Relaxed surfaces of Ti3Mg2O3C2 (R-3m)

Miller indices refer to the conventional cell with roughly a = 3.0 Å, c = 37.0 Å. A slab's termination, or an adsorbate's site, needn't be the most stable one. Unless it was free, the lattice is the bulk crystal's, which may come from another functional.

A (1 0 -1 10) slab (10 C, 10 Mg, 15 O and 15 Ti atoms), relaxed in r2SCAN:
50
Lattice="3.0296 0 0 0 15.1349 0 0 0 23.3905" pbc="T T F"
C 1.515 4.471 7.295
C 1.515 7.624 7.275
Ti 0 6.052 7.446
O 1.515 10.722 7.442
O 1.515 1.455 7.517
Ti 0 3.139 7.53
Ti 0 9.003 7.477
Mg 0 12.162 7.494
O 1.515 13.657 7.491
Mg 0 15.129 7.524
Ti 1.515 4.626 9.481
C 0 6.035 9.523
Ti 1.515 7.554 9.537
C 0 9.118 9.503
Mg 1.515 1.457 9.591
O 0 2.959 9.589
Ti 1.515 10.504 9.621
O 0 12.181 9.572
Mg 1.515 13.632 9.586
O 0 15.131 9.622
Ti 0 6.122 11.578
Mg 0 0.007 11.698
O 1.515 1.503 11.695
Mg 0 2.999 11.693
O 1.515 4.458 11.691
C 1.515 7.516 11.708
Ti 0 9.07 11.695
C 1.515 10.625 11.683
O 1.515 13.683 11.699
Ti 0 12.019 11.812
O 0 0.047 13.801
Mg 1.515 1.549 13.8
O 0 3.009 13.769
Mg 1.515 4.509 13.804
O 0 5.959 13.819
Ti 1.515 7.636 13.77
C 0 9.023 13.888
Ti 1.515 10.587 13.854
C 0 12.106 13.867
Ti 1.515 13.515 13.909
O 1.515 1.551 15.874
Mg 0 3.011 15.867
O 1.515 4.483 15.9
Mg 0 5.978 15.896
O 1.515 7.418 15.948
Ti 0 9.138 15.913
Ti 0 12.089 15.945
Ti 0 15.002 15.861
C 1.515 10.516 16.115
C 1.515 13.67 16.095

A (10-17) slab (10 C, 10 Mg, 15 O and 15 Ti atoms), relaxed in r2SCAN with the first 20 atoms held:
50
Lattice="3.0296 0 0 -1.5148 13.786 0 0 0 26.1931" pbc="T T F"
C 0 7.579 10.914
Ti 1.515 9.125 11.124
C 0 10.672 11.333
Ti 1.515 12.019 11.642
O 0 13.689 11.791
Mg 0 1.345 12.052
O 1.515 2.815 12.299
Mg 0 4.285 12.547
O 1.515 5.728 12.808
Ti 0 7.397 12.956
C 1.515 8.744 13.265
Ti 0 10.291 13.475
C 1.515 11.837 13.684
Ti 0 13.184 13.993
O 0 1.068 14.141
Mg 1.515 2.51 14.403
O 0 3.98 14.65
Mg 1.515 5.45 14.898
O 0 6.893 15.159
Ti 1.515 8.563 15.307
Mg 1.515 12.967 7.43
O 1.515 0.605 7.709
Mg 0 2.023 7.958
O 1.515 3.458 8.183
Ti 0 5.064 8.47
C 1.515 6.411 8.464
Ti 0 7.922 8.855
C 1.515 9.478 8.907
Ti 0 10.812 9.235
O 1.515 12.558 9.521
Mg 1.515 0.181 9.744
O 0 1.681 10.017
Mg 1.515 3.093 10.234
O 0 4.579 10.469
Ti 1.515 6.22 10.649
C 0 9.91 15.624
Ti 1.515 11.455 15.815
C 0 12.949 16.054
Ti 0 0.539 16.301
O 1.515 2.152 16.502
Mg 0 3.812 16.897
O 1.515 5.207 16.932
Mg 0 6.618 17.197
O 1.515 8.067 17.444
Ti 0 9.698 17.638
C 1.515 11.031 18.037
Ti 0 12.603 18.105
C 0 0.285 18.417
Ti 1.515 1.775 18.483
O 0 2.988 18.715
